Relaxed point defects in Cd5SeS4 (R3m)

Each is one defect in a periodic cell, named by the atoms that it adds and removes. Nearby atoms may have rearranged, and its site needn't be the most stable one. Unless it was free, the lattice is the bulk crystal's, which may come from another functional.

Cd in place of one S atom (Cd36S27Se7, charge +2), relaxed in r2SCAN:
70
Lattice="-8.3812 -7.2584 0 2.0953 -10.8876 0 0 -2.4195 17.1261" pbc="T T T"
Cd -2.105 -3.634 0.045
Cd -4.118 -14.465 0.071
Cd -2.146 -10.893 0.06
Cd -6.275 -10.829 0.071
Cd -4.155 -7.303 0.062
Cd -0.072 -7.207 0.075
Cd -0.005 -0.092 0.08
S -6.286 -18.146 2.578
S -4.19 -14.512 2.57
S -6.284 -10.885 2.572
S -2.092 -10.88 2.562
S -4.204 -7.257 2.563
S -0.002 -7.259 2.573
S -2.094 -3.622 2.554
Cd -6.283 -15.725 3.382
Cd -4.183 -12.093 3.385
Cd -0.001 -12.099 3.39
Cd -6.29 -8.472 3.404
Cd -2.104 -8.461 3.379
Cd -4.183 -4.834 3.369
Cd -0.006 -4.837 3.372
S -6.283 -15.739 5.925
S -4.189 -12.096 5.916
S 0.01 -12.086 5.93
S -6.298 -8.461 5.942
S -2.118 -8.46 5.912
S 0.003 -4.863 5.906
S -4.17 -4.822 5.905
Cd -4.153 -16.914 6.685
Cd -6.276 -13.316 6.697
Cd -2.09 -13.296 6.701
Cd -4.201 -9.684 6.708
Cd -0.029 -9.655 6.687
Cd -2.094 -6.049 6.715
Cd -0.003 -2.461 6.683
S -4.155 -16.926 9.274
S -6.286 -13.295 9.253
S -2.105 -13.317 9.257
S -4.177 -9.685 9.264
S -0.028 -9.656 9.278
S -2.096 -6.051 9.267
S -0.007 -2.457 9.272
Cd -6.283 -18.151 9.558
Cd -4.209 -14.496 10.042
Cd -6.254 -10.886 10.042
Cd 0.013 -7.222 10.049
Cd -2.132 -3.644 10.05
Cd -2.105 -10.922 10.052
Cd -4.162 -7.288 10.054
S -4.155 -14.523 12.606
S -6.318 -10.934 12.606
S -2.141 -10.865 12.616
S -4.134 -7.24 12.615
S -0.016 -7.223 12.61
S -2.106 -3.65 12.611
Cd -4.213 -12.113 13.445
Cd -2.094 -15.743 13.49
Cd -6.286 -15.414 13.516
Cd -0.285 -12.243 13.518
Cd -5.954 -8.657 13.528
Cd -2.051 -8.466 13.488
Cd -0.035 -4.82 13.5
Cd -6.267 -18.155 14.373
Se -2.07 -15.698 16.118
Se -4.198 -12.099 16.092
Se -2.133 -8.455 16.118
Se -0.004 -4.874 16.125
Se -6.288 -15.729 16.17
Se 0.014 -12.081 16.17
Se -6.305 -8.459 16.172

Cd in place of one S atom (Cd36S27Se7, charge +4), relaxed in r2SCAN:
70
Lattice="-8.3812 -7.2584 0 2.0953 -10.8876 0 0 -2.4195 17.1261" pbc="T T T"
Cd -3.959 -14.409 0.117
Cd -6.239 -10.614 0.144
Cd -4.001 -7.407 0.147
Cd -0.211 -7.093 0.124
Cd -2.101 -3.627 0.084
Cd -0.035 -0.256 0.116
Cd -2.313 -10.983 0.157
S -6.283 -18.146 2.559
S -4.192 -14.507 2.558
S -6.275 -10.893 2.576
S -2.08 -10.865 2.589
S -4.22 -7.256 2.582
S -0.002 -7.261 2.561
S -2.092 -3.618 2.556
Cd -6.282 -15.728 3.386
Cd -4.171 -12.093 3.42
Cd 0.013 -12.104 3.419
Cd -6.304 -8.481 3.445
Cd -2.109 -8.44 3.422
Cd -4.181 -4.821 3.39
Cd -0.011 -4.838 3.389
S -6.282 -15.743 5.904
S -4.191 -12.1 5.92
S 0.015 -12.086 5.933
S -2.119 -8.459 5.924
S 0.004 -4.87 5.898
S -4.171 -4.822 5.899
S -6.305 -8.462 5.952
Cd -4.152 -16.909 6.667
Cd -6.278 -13.325 6.674
Cd -2.088 -13.297 6.681
Cd -4.204 -9.687 6.689
Cd -0.026 -9.654 6.671
Cd -2.096 -6.046 6.701
Cd -0.006 -2.476 6.673
S -6.286 -13.286 9.229
S -2.117 -13.319 9.234
S -4.172 -9.695 9.243
S -2.1 -6.054 9.25
S -4.156 -16.932 9.254
S -0.019 -9.654 9.259
S -0.014 -2.463 9.26
Cd -6.282 -18.158 9.438
Cd -4.222 -14.505 9.955
Cd -6.256 -10.876 9.967
Cd -2.089 -10.925 9.962
Cd -4.167 -7.3 9.964
Cd 0.018 -7.22 9.957
Cd -2.144 -3.642 9.96
S -0.009 -7.195 12.548
S -2.147 -3.672 12.549
S -4.109 -14.532 12.552
S -6.339 -10.95 12.563
S -2.137 -10.824 12.558
S -4.119 -7.282 12.555
Cd -4.2 -12.107 13.286
Cd -2.098 -15.821 13.416
Cd -2.003 -8.439 13.418
Cd -0.082 -4.791 13.422
Cd -6.263 -14.97 13.616
Cd -0.665 -12.461 13.62
Cd -5.632 -8.864 13.626
Cd -6.28 -18.132 15.436
Se -2.005 -15.664 16.047
Se -4.172 -12.092 15.991
Se -2.199 -8.409 16.049
Se 0 -4.952 16.05
Se -6.276 -15.665 16.156
Se -0.05 -12.098 16.153
Se -6.253 -8.513 16.162

Cd in place of one S atom (Cd36S27Se7, charge -2), relaxed in r2SCAN:
70
Lattice="-8.3812 -7.2584 0 2.0953 -10.8876 0 0 -2.4195 17.1261" pbc="T T T"
Cd -2.134 -10.927 0.046
Cd -6.286 -10.827 0.012
Cd -4.139 -7.279 0.016
Cd 0.018 -7.275 0.083
S -6.279 -18.153 2.535
S -4.172 -14.519 2.52
S -2.065 -3.619 2.473
S -6.279 -10.877 2.552
S -2.113 -10.909 2.58
S -4.166 -7.264 2.554
S -0.006 -7.28 2.603
Cd -6.258 -15.736 3.347
Cd -4.151 -4.826 3.311
Cd 0.005 -4.843 3.332
Cd -4.206 -12.123 3.386
Cd 0.008 -12.108 3.354
Cd -6.27 -8.461 3.355
Cd -2.104 -8.49 3.396
S -4.118 -4.792 5.847
S -6.272 -15.747 5.887
S -4.181 -12.107 5.93
S -0.001 -12.1 5.898
S -6.281 -8.472 5.89
S -2.132 -8.447 5.925
S 0.028 -4.9 5.862
Cd -4.114 -16.91 6.619
Cd 0.005 -2.477 6.636
Cd -6.263 -13.343 6.743
Cd -0.023 -9.664 6.697
Cd -2.08 -13.306 6.786
Cd -4.202 -9.686 6.756
Cd -2.076 -6.031 6.764
S -4.097 -16.909 9.13
S 0.005 -2.528 9.149
S -0.045 -9.66 9.222
S -6.261 -13.336 9.276
S -2.137 -13.328 9.331
S -4.194 -9.671 9.291
S -2.067 -5.974 9.298
Cd -6.233 -18.181 9.852
Cd -6.286 -10.905 10.104
Cd -2.086 -10.896 10.126
Cd 0.007 -7.263 10.099
Cd -4.158 -7.237 10.079
Cd -4.221 -14.592 10.193
Cd -2.085 -3.554 10.204
Cd -6.018 -18.358 12.472
S -6.231 -11.032 12.639
S -4.006 -7.106 12.612
S -0.082 -7.061 12.636
S -4.426 -14.875 12.716
S -0.039 -14.095 12.732
S -2.381 -10.921 12.66
Cd -2.057 -15.562 13.4
Cd -4.315 -12.461 13.438
Cd -5.958 -8.585 13.439
Cd -2.07 -8.481 13.41
Cd -0.128 -4.615 13.41
Cd -6.911 -16.048 13.681
Cd -0.096 -11.372 13.668
Se -2.085 -15.72 16.079
Se -4.179 -12.115 16.097
Se -6.214 -8.502 16.139
Se -2.049 -8.493 16.095
Se 0.005 -4.811 16.08
Se -6.281 -15.694 16.247
Se -0.03 -12.118 16.239
Cd -4.152 -16.97 17.092
Cd -8.334 -9.666 17.115
Cd -2.08 -6.054 17.053

Cd in place of one S atom (Cd36S27Se7, charge +1, atomic moments summing to 0.5 μB), loosely relaxed in r2SCAN:
70
Lattice="-8.3812 -7.2584 0 2.0953 -10.8876 0 0 -2.4195 17.1261" pbc="T T T"
Cd -4.103 -14.615 0.021
Cd -8.302 -7.323 0.047
Cd -0.004 -7.297 0.026
Cd -2.065 -3.655 0.023
Cd -6.236 -10.909 0.051
Cd -2.076 -10.936 0.086
Cd -4.158 -7.313 0.076
S -4.186 -14.54 2.546
S -6.268 -18.167 2.57
S -6.274 -10.9 2.568
S -2.082 -10.909 2.601
S -4.167 -7.282 2.597
S 0.025 -7.278 2.553
S -2.085 -3.638 2.553
Cd -6.271 -15.752 3.384
Cd -4.186 -12.128 3.369
Cd 0.022 -12.119 3.392
Cd -6.271 -8.483 3.393
Cd -2.061 -8.483 3.386
Cd 0.006 -4.858 3.351
Cd -4.179 -4.849 3.36
S -6.281 -15.748 5.931
S -4.188 -12.107 5.91
S 0.016 -12.093 5.942
S -6.294 -8.466 5.938
S -2.094 -8.468 5.928
S 0.013 -4.86 5.896
S -4.174 -4.827 5.904
Cd -4.153 -16.923 6.707
Cd -6.275 -13.32 6.705
Cd -2.091 -13.302 6.715
Cd -4.193 -9.689 6.701
Cd -0.013 -9.67 6.735
Cd -2.087 -6.045 6.705
Cd 0.005 -2.462 6.704
S -4.198 -9.678 9.25
S -2.089 -6.03 9.249
S -4.154 -16.927 9.289
S -6.287 -13.308 9.256
S -2.116 -13.317 9.267
S -0.017 -9.669 9.322
S -0.007 -2.465 9.286
Cd -6.267 -18.167 9.68
Cd -4.215 -14.5 10.092
Cd -6.253 -10.906 10.093
Cd -2.13 -10.915 10.071
Cd -4.14 -7.281 10.076
Cd 0.002 -7.219 10.073
Cd -2.139 -3.635 10.103
S -4.188 -14.518 12.647
S -6.339 -10.919 12.632
S -2.283 -10.827 12.61
S -4.071 -7.22 12.611
S -0.107 -7.107 12.62
S -0.09 -14.431 12.651
Cd -6.111 -8.497 13.357
Cd -2.114 -15.751 13.516
Cd -4.282 -12.101 13.511
Cd -0.368 -12.093 13.548
Cd -2.061 -8.471 13.534
Cd -0.106 -4.693 13.516
Cd -6.386 -15.155 13.601
Cd -6.344 -18.018 13.736
Se -2.067 -15.744 16.146
Se -4.149 -12.138 16.147
Se -6.227 -8.543 16.115
Se 0.041 -4.89 16.14
Se -6.24 -15.787 16.152
Se 0.036 -12.159 16.194
Se -2.083 -8.5 16.161

Cd in place of one S atom (Cd36S27Se7, charge -1, atomic moments summing to 0.5 μB), relaxed in r2SCAN:
70
Lattice="-8.3812 -7.2584 0 2.0953 -10.8876 0 0 -2.4195 17.1261" pbc="T T T"
Cd -2.131 -10.932 0.049
Cd -6.28 -10.831 0.014
Cd -4.141 -7.278 0.001
Cd 0.016 -7.279 0.094
S -6.272 -18.15 2.527
S -4.174 -14.528 2.514
S -4.168 -7.262 2.542
S -2.067 -3.615 2.484
S -6.276 -10.878 2.555
S -2.111 -10.906 2.584
S -0.008 -7.275 2.615
Cd 0.012 -12.1 3.35
Cd -4.153 -4.826 3.31
Cd 0.005 -4.837 3.335
Cd -6.262 -15.737 3.35
Cd -4.204 -12.127 3.378
Cd -6.269 -8.461 3.351
Cd -2.107 -8.488 3.398
S -4.126 -4.8 5.848
S -6.278 -15.745 5.892
S -4.183 -12.109 5.922
S -0.002 -12.098 5.897
S -6.279 -8.469 5.888
S -2.12 -8.452 5.934
S 0.024 -4.889 5.867
Cd -4.123 -16.908 6.62
Cd 0.004 -2.469 6.634
Cd -6.268 -13.337 6.741
Cd -4.201 -9.688 6.746
Cd -0.017 -9.67 6.713
Cd -2.085 -13.308 6.777
Cd -2.076 -6.029 6.761
S -4.094 -16.898 9.136
S -0.017 -9.678 9.25
S 0.001 -2.531 9.152
S -6.268 -13.332 9.273
S -2.137 -13.328 9.32
S -4.188 -9.67 9.283
S -2.071 -5.982 9.295
Cd -6.195 -18.199 9.805
Cd -6.28 -10.901 10.099
Cd -2.091 -10.902 10.128
Cd 0.005 -7.261 10.101
Cd -4.161 -7.242 10.08
Cd -4.225 -14.571 10.198
Cd -2.096 -3.565 10.205
Cd -6.009 -18.362 12.469
S -6.244 -11.032 12.633
S -4.021 -7.092 12.613
S -0.094 -7.071 12.636
S -4.433 -14.862 12.717
S -0.033 -14.091 12.728
S -2.38 -10.91 12.661
Cd -2.063 -15.537 13.409
Cd -4.314 -12.451 13.447
Cd -5.912 -8.616 13.419
Cd -2.085 -8.471 13.425
Cd -0.138 -4.629 13.421
Cd -6.921 -16.045 13.695
Cd -0.103 -11.378 13.68
Se -2.082 -15.724 16.083
Se -4.174 -12.116 16.102
Se -6.218 -8.499 16.106
Se -2.048 -8.492 16.105
Se 0.009 -4.82 16.086
Se -0.03 -12.118 16.246
Se -6.286 -15.699 16.255
Cd -4.153 -16.97 17.083
Cd -8.333 -9.672 17.103
Cd -2.078 -6.054 17.061

Cd in place of one Se atom (Cd36S28Se6, charge +4), relaxed in r2SCAN:
70
Lattice="-8.3812 -7.2584 0 2.0953 -10.8876 0 0 -2.4195 17.1261" pbc="T T T"
Cd -4.04 -7.332 0.092
Cd -2.056 -3.579 0.097
Cd -2.296 -10.992 0.184
Cd -0.09 -0.149 0.156
Cd -3.625 -14.743 0.287
Cd -6.265 -10.372 0.258
Cd -0.519 -7.442 0.311
S -6.279 -18.152 2.607
S -4.209 -14.479 2.624
S -6.273 -10.885 2.63
S -2.065 -10.822 2.618
S -4.216 -7.226 2.563
S -2.132 -3.601 2.578
S 0.011 -7.225 2.659
Cd -0.044 -4.773 3.443
Cd -6.281 -15.754 3.451
Cd 0.005 -12.092 3.468
Cd -4.141 -12.047 3.47
Cd -6.278 -8.453 3.499
Cd -2.133 -8.41 3.508
Cd -4.195 -4.822 3.486
S 0.009 -4.826 5.947
S -6.282 -15.714 5.956
S -4.191 -12.08 5.966
S 0.014 -12.064 5.971
S -6.295 -8.436 5.994
S -2.108 -8.446 5.995
S -4.193 -4.814 5.977
Cd -6.283 -13.299 6.738
Cd -2.082 -13.275 6.728
Cd -0.002 -9.646 6.749
Cd -2.089 -6.017 6.731
Cd -0.003 -2.424 6.741
Cd -4.184 -16.903 6.766
Cd -4.205 -9.668 6.752
S -4.181 -16.894 9.333
S -6.282 -13.316 9.291
S -2.054 -13.26 9.271
S -4.201 -9.659 9.291
S 0.001 -9.632 9.318
S -2.124 -6.017 9.267
S 0.002 -2.445 9.304
Cd -6.281 -18.161 9.756
Cd -4.133 -14.444 9.992
Cd -6.264 -10.902 10.012
Cd -2.105 -10.854 10.005
Cd -4.18 -7.255 10.02
Cd -0.044 -7.19 10.002
Cd -2.109 -3.629 10.047
S -4.116 -14.488 12.603
S -6.303 -10.908 12.597
S -2.168 -10.854 12.589
S -4.108 -7.231 12.601
S -0.045 -7.222 12.611
S -2.088 -3.675 12.624
S -6.284 -18.157 12.666
Cd -6.273 -15.623 12.681
Cd -0.209 -12.19 13.227
Cd -6.073 -8.543 13.26
Cd -2.082 -15.752 13.404
Cd -4.228 -12.086 13.373
Cd -2.071 -8.495 13.415
Cd 0.017 -4.82 13.409
Cd -6.318 -18.22 15.142
Se -2.046 -15.672 16.076
Se -4.172 -12.097 16.06
Se -0.059 -12.084 16.098
Se -6.304 -8.485 16.111
Se -2.109 -8.385 16.086
Se 0.013 -4.881 16.073

Cd in place of one Se atom (Cd36S28Se6, charge -2), relaxed in r2SCAN:
70
Lattice="-8.3812 -7.2584 0 2.0953 -10.8876 0 0 -2.4195 17.1261" pbc="T T T"
Cd -4.045 -14.397 0.11
Cd -6.76 -11.4 0.234
Cd 0.072 -6.541 0.212
S -6.274 -18.127 2.48
S -2.069 -10.895 2.477
S -4.182 -7.305 2.488
S -2.041 -3.66 2.485
S -4.098 -14.554 2.67
S -6.266 -10.868 2.702
S -0.025 -7.291 2.683
Cd -6.252 -15.732 3.345
Cd -4.139 -12.107 3.347
Cd 0.029 -12.116 3.263
Cd -4.095 -4.902 3.345
Cd -2.127 -8.52 3.376
Cd -6.29 -8.424 3.355
Cd 0.016 -4.859 3.435
S 0.038 -12.09 5.829
S -6.276 -15.737 5.911
S -4.156 -12.096 5.915
S -6.275 -8.458 5.916
S -2.117 -8.49 5.933
S -4.159 -4.847 5.905
S -0.005 -4.861 5.971
Cd -4.165 -16.927 6.713
Cd -6.254 -13.314 6.711
Cd -2.038 -13.304 6.681
Cd 0 -9.69 6.706
Cd 0.011 -2.425 6.698
Cd -4.203 -9.695 6.769
Cd -2.105 -6.074 6.755
S -4.192 -16.933 9.248
S -2.026 -13.265 9.219
S 0.016 -2.485 9.23
S -6.28 -13.313 9.252
S -4.19 -9.679 9.314
S -0.02 -9.683 9.25
S -2.154 -6.017 9.282
Cd -6.293 -18.201 9.985
Cd -4.127 -14.484 9.993
Cd -0.042 -7.238 10.028
Cd -6.274 -10.912 10.142
Cd -4.214 -7.256 10.148
Cd -2.093 -10.89 10.169
Cd -2.084 -3.611 10.165
S -6.293 -18.253 12.488
S -4.122 -14.483 12.498
S -0.092 -7.214 12.541
S 0.011 -14.45 12.698
S -6.274 -10.896 12.674
S -2.141 -10.913 12.71
S -4.203 -7.245 12.677
Cd -6.302 -15.74 13.194
Cd -2.1 -15.7 13.488
Cd -6.31 -8.458 13.512
Cd -2.092 -8.472 13.519
Cd -0.003 -4.849 13.512
Cd -4.232 -12.168 13.585
Cd 0.018 -12.021 13.587
Cd -6.038 -15.973 15.765
Se -1.937 -15.56 16.128
Se -4.473 -12.492 16.217
Se 0.035 -11.614 16.228
Se -2.295 -8.589 16.157
Se -6.227 -8.428 16.154
Se 0.036 -4.739 16.153
Cd 2.02 -13.151 17.016
Cd -2.026 -13.082 17.019
Cd -4.357 -10.007 17.041
Cd -2.054 -6.106 17.012

Cd in place of one Se atom (Cd36S28Se6, charge +1, atomic moments summing to 0.5 μB), relaxed in r2SCAN:
70
Lattice="-8.3812 -7.2584 0 2.0953 -10.8876 0 0 -2.4195 17.1261" pbc="T T T"
Cd 2.037 -10.907 -0.001
Cd -3.84 -14.653 0.15
Cd -6.426 -10.929 0.229
Cd -0.055 -7.1 0.223
S -6.292 -18.143 2.524
S -2.094 -10.86 2.511
S -4.215 -7.25 2.488
S -2.118 -3.62 2.491
S -4.198 -14.502 2.589
S -6.304 -10.871 2.701
S -0.033 -7.248 2.696
Cd -0.01 -12.095 3.34
Cd -6.295 -15.752 3.395
Cd -4.154 -12.066 3.401
Cd -2.168 -8.475 3.414
Cd -6.289 -8.411 3.415
Cd -4.168 -4.854 3.384
Cd -0.062 -4.805 3.441
S -6.279 -15.728 5.925
S -4.178 -12.1 5.929
S 0.014 -12.083 5.874
S -6.282 -8.46 5.939
S -2.125 -8.468 5.94
S -4.186 -4.833 5.908
S -0.023 -4.84 5.96
Cd -4.179 -16.93 6.737
Cd -6.287 -13.303 6.721
Cd -2.059 -13.296 6.712
Cd -0.011 -9.674 6.714
Cd -0.005 -2.414 6.723
Cd -4.203 -9.691 6.771
Cd -2.114 -6.054 6.766
S -2.042 -13.289 9.249
S -4.177 -16.939 9.275
S -6.286 -13.312 9.265
S -4.188 -9.687 9.311
S -0.007 -9.679 9.259
S -2.11 -6.044 9.304
S 0.007 -2.457 9.258
Cd -6.288 -18.178 9.986
Cd -4.148 -14.495 9.978
Cd -6.282 -10.903 10.096
Cd -2.087 -10.892 10.107
Cd -4.191 -7.269 10.109
Cd -0.007 -7.261 10.055
Cd -2.081 -3.63 10.123
S -6.279 -18.235 12.537
S -4.097 -14.478 12.528
S 0.023 -7.278 12.62
S -6.276 -10.892 12.651
S -2.097 -10.906 12.666
S -4.154 -7.272 12.667
S -2.066 -3.626 12.682
Cd -6.176 -15.782 13.106
Cd -2.078 -15.739 13.412
Cd -6.265 -8.465 13.406
Cd 0.029 -4.866 13.433
Cd -4.199 -12.112 13.453
Cd 0.007 -12.089 13.464
Cd -2.054 -8.493 13.459
Cd -6.22 -15.775 15.868
Se -2.103 -15.582 16.093
Se -4.341 -12.243 16.133
Se 0.062 -11.89 16.144
Se -2.143 -8.52 16.134
Se -6.36 -8.436 16.087
Se 0.001 -4.872 16.113
Cd -2.061 -13.128 17.109
Cd -4.289 -9.776 17.07
Cd -2.14 -6.061 17.071

Cd in place of one Se atom (Cd36S28Se6, charge +3, atomic moments summing to 0.5 μB), relaxed in r2SCAN:
70
Lattice="-8.3812 -7.2584 0 2.0953 -10.8876 0 0 -2.4195 17.1261" pbc="T T T"
Cd -4.121 -7.286 0.04
Cd -3.889 -14.646 0.149
Cd -2.146 -10.891 0.098
Cd -2.129 -3.616 0.074
Cd -0.043 -0.168 0.086
Cd -6.263 -10.457 0.228
Cd -0.341 -7.39 0.201
S -4.209 -7.242 2.539
S -6.277 -18.163 2.565
S -4.216 -14.492 2.571
S -6.279 -10.892 2.625
S -2.062 -10.839 2.573
S 0.015 -7.233 2.608
S -2.132 -3.611 2.566
Cd -6.282 -15.76 3.416
Cd -4.137 -12.067 3.419
Cd 0.007 -12.093 3.438
Cd -4.208 -4.836 3.432
Cd -0.047 -4.794 3.426
Cd -6.277 -8.448 3.474
Cd -2.12 -8.429 3.451
S -6.284 -15.719 5.932
S -4.187 -12.086 5.93
S -4.206 -4.826 5.942
S -0.001 -4.82 5.94
S 0.008 -12.076 5.952
S -2.092 -8.45 5.957
S -6.288 -8.447 5.98
Cd -6.284 -13.298 6.721
Cd -2.089 -13.29 6.726
Cd -4.187 -9.672 6.74
Cd -2.101 -6.025 6.729
Cd -4.196 -16.915 6.772
Cd 0.005 -9.66 6.756
Cd -0.003 -2.41 6.759
S -4.191 -16.918 9.333
S -6.284 -13.314 9.274
S -2.069 -13.284 9.271
S -4.19 -9.669 9.283
S 0.009 -9.659 9.319
S -2.115 -6.034 9.271
S 0 -2.42 9.321
Cd -6.282 -18.151 9.976
Cd -4.156 -14.474 10.015
Cd -6.268 -10.899 10.023
Cd -2.1 -10.875 10.038
Cd -0.025 -7.22 10.019
Cd -4.183 -7.262 10.052
Cd -2.103 -3.635 10.059
S -4.121 -14.502 12.613
S -6.291 -10.926 12.6
S -2.123 -10.894 12.612
S -4.155 -7.271 12.627
S -0.047 -7.24 12.616
S -2.093 -3.682 12.628
S -6.283 -18.171 12.755
Cd -6.274 -15.626 12.916
Cd -0.117 -12.186 13.324
Cd -6.162 -8.554 13.348
Cd -2.076 -15.776 13.422
Cd -4.207 -12.092 13.398
Cd -2.092 -8.513 13.414
Cd 0.015 -4.829 13.418
Cd -6.273 -17.588 15.378
Se -2.096 -15.663 16.089
Se -4.173 -12.107 16.076
Se 0.047 -12.1 16.068
Se -6.349 -8.523 16.084
Se -2.101 -8.424 16.082
Se -0.007 -4.952 16.083

Cd in place of one Se atom (Cd36S28Se6, charge -1, atomic moments summing to 0.5 μB), relaxed in r2SCAN:
70
Lattice="-8.3812 -7.2584 0 2.0953 -10.8876 0 0 -2.4195 17.1261" pbc="T T T"
Cd -3.915 -14.503 0.067
Cd -6.763 -11.399 0.217
Cd 0.072 -6.559 0.225
S -6.278 -18.127 2.49
S -2.075 -10.884 2.483
S -4.19 -7.292 2.498
S -2.056 -3.649 2.491
S -4.121 -14.535 2.606
S -6.281 -10.869 2.685
S -0.035 -7.281 2.691
Cd -6.263 -15.727 3.343
Cd -4.15 -12.092 3.344
Cd 0.02 -12.107 3.281
Cd -4.116 -4.884 3.342
Cd -2.134 -8.51 3.391
Cd -6.293 -8.431 3.361
Cd 0.005 -4.849 3.447
S 0.032 -12.085 5.841
S -6.27 -15.732 5.906
S -4.163 -12.102 5.909
S -6.275 -8.461 5.918
S -2.12 -8.484 5.942
S -4.166 -4.842 5.896
S -0.011 -4.855 5.978
Cd -4.167 -16.93 6.714
Cd -6.263 -13.312 6.715
Cd -2.044 -13.3 6.684
Cd 0.003 -9.679 6.706
Cd 0.009 -2.419 6.703
Cd -4.204 -9.7 6.766
Cd -2.11 -6.069 6.761
S -2.03 -13.271 9.223
S 0.015 -2.479 9.237
S -4.187 -16.934 9.252
S -6.286 -13.313 9.258
S -4.19 -9.684 9.312
S -0.019 -9.678 9.253
S -2.137 -6.025 9.297
Cd -6.294 -18.198 9.977
Cd -4.134 -14.484 9.985
Cd -6.276 -10.91 10.138
Cd -4.209 -7.26 10.136
Cd -0.03 -7.246 10.055
Cd -2.093 -10.891 10.158
Cd -2.084 -3.612 10.159
S -6.298 -18.252 12.489
S -4.11 -14.462 12.499
S -0.048 -7.237 12.584
S 0.011 -14.459 12.697
S -6.281 -10.892 12.674
S -2.137 -10.908 12.705
S -4.191 -7.246 12.675
Cd -6.238 -15.755 13.159
Cd -2.103 -15.704 13.472
Cd -6.305 -8.45 13.481
Cd -2.088 -8.475 13.521
Cd -0.004 -4.846 13.505
Cd -4.23 -12.142 13.585
Cd 0.009 -12.032 13.578
Cd -6.013 -16.021 15.768
Se -1.948 -15.524 16.116
Se -6.256 -8.473 16.133
Se 0.018 -4.761 16.149
Se -4.483 -12.473 16.217
Se 0.046 -11.621 16.22
Se -2.283 -8.575 16.165
Cd 1.994 -13.184 17.045
Cd -2.039 -13.04 17.04
Cd -2.077 -6.094 17.031
Cd -4.343 -9.995 17.066
